Relaxed crystal structures

LiRhPtGa (F-43m), relaxed in r2SCAN:
{"group": "F-43m", "cell": {"a": 5.929}, "sites": [["Rh", "4a", 0, 0, 0], ["Li", "4c", 0.25, 0.25, 0.25], ["Pt", "4b", 0.5, 0.5, 0.5], ["Ga", "4d", 0.75, 0.75, 0.75]]}

LiRhPtZn (F-43m), relaxed in r2SCAN:
{"group": "F-43m", "cell": {"a": 5.936}, "sites": [["Rh", "4a", 0, 0, 0], ["Li", "4c", 0.25, 0.25, 0.25], ["Pt", "4b", 0.5, 0.5, 0.5], ["Zn", "4d", 0.75, 0.75, 0.75]]}

LiLuZrPt (F-43m), relaxed in r2SCAN:
{"group": "F-43m", "cell": {"a": 6.756}, "sites": [["Li", "4a", 0, 0, 0], ["Lu", "4c", 0.25, 0.25, 0.25], ["Pt", "4b", 0.5, 0.5, 0.5], ["Zr", "4d", 0.75, 0.75, 0.75]]}

LiLuRhPt (F-43m), relaxed in r2SCAN:
{"group": "F-43m", "cell": {"a": 6.376}, "sites": [["Rh", "4a", 0, 0, 0], ["Li", "4c", 0.25, 0.25, 0.25], ["Pt", "4b", 0.5, 0.5, 0.5], ["Lu", "4d", 0.75, 0.75, 0.75]]}

LiLuPtIn (F-43m), relaxed in r2SCAN:
{"group": "F-43m", "cell": {"a": 6.656}, "sites": [["Li", "4a", 0, 0, 0], ["Lu", "4c", 0.25, 0.25, 0.25], ["Pt", "4b", 0.5, 0.5, 0.5], ["In", "4d", 0.75, 0.75, 0.75]]}

LiLuPtAl (F-43m), relaxed in r2SCAN:
{"group": "F-43m", "cell": {"a": 6.475}, "sites": [["Li", "4a", 0, 0, 0], ["Lu", "4c", 0.25, 0.25, 0.25], ["Pt", "4b", 0.5, 0.5, 0.5], ["Al", "4d", 0.75, 0.75, 0.75]]}

LiLuPtGa (F-43m), relaxed in r2SCAN:
{"group": "F-43m", "cell": {"a": 6.456}, "sites": [["Li", "4a", 0, 0, 0], ["Lu", "4c", 0.25, 0.25, 0.25], ["Pt", "4b", 0.5, 0.5, 0.5], ["Ga", "4d", 0.75, 0.75, 0.75]]}

LiZrPtZn (F-43m), relaxed in PBEsol:
{"group": "F-43m", "cell": {"a": 6.282}, "sites": [["Li", "4a", 0, 0, 0], ["Zr", "4c", 0.25, 0.25, 0.25], ["Pt", "4b", 0.5, 0.5, 0.5], ["Zn", "4d", 0.75, 0.75, 0.75]]}

LiZrPtZn (F-43m), relaxed in r2SCAN:
{"group": "F-43m", "cell": {"a": 6.328}, "sites": [["Li", "4a", 0, 0, 0], ["Zr", "4c", 0.25, 0.25, 0.25], ["Pt", "4b", 0.5, 0.5, 0.5], ["Zn", "4d", 0.75, 0.75, 0.75]]}

LiHfPtZn (F-43m), relaxed in r2SCAN:
{"group": "F-43m", "cell": {"a": 6.29}, "sites": [["Li", "4a", 0, 0, 0], ["Hf", "4c", 0.25, 0.25, 0.25], ["Pt", "4b", 0.5, 0.5, 0.5], ["Zn", "4d", 0.75, 0.75, 0.75]]}

LiLuPtIn (F-43m), relaxed in PBEsol:
{"group": "F-43m", "cell": {"a": 6.61}, "sites": [["Li", "4a", 0, 0, 0], ["Lu", "4c", 0.25, 0.25, 0.25], ["Pt", "4b", 0.5, 0.5, 0.5], ["In", "4d", 0.75, 0.75, 0.75]]}
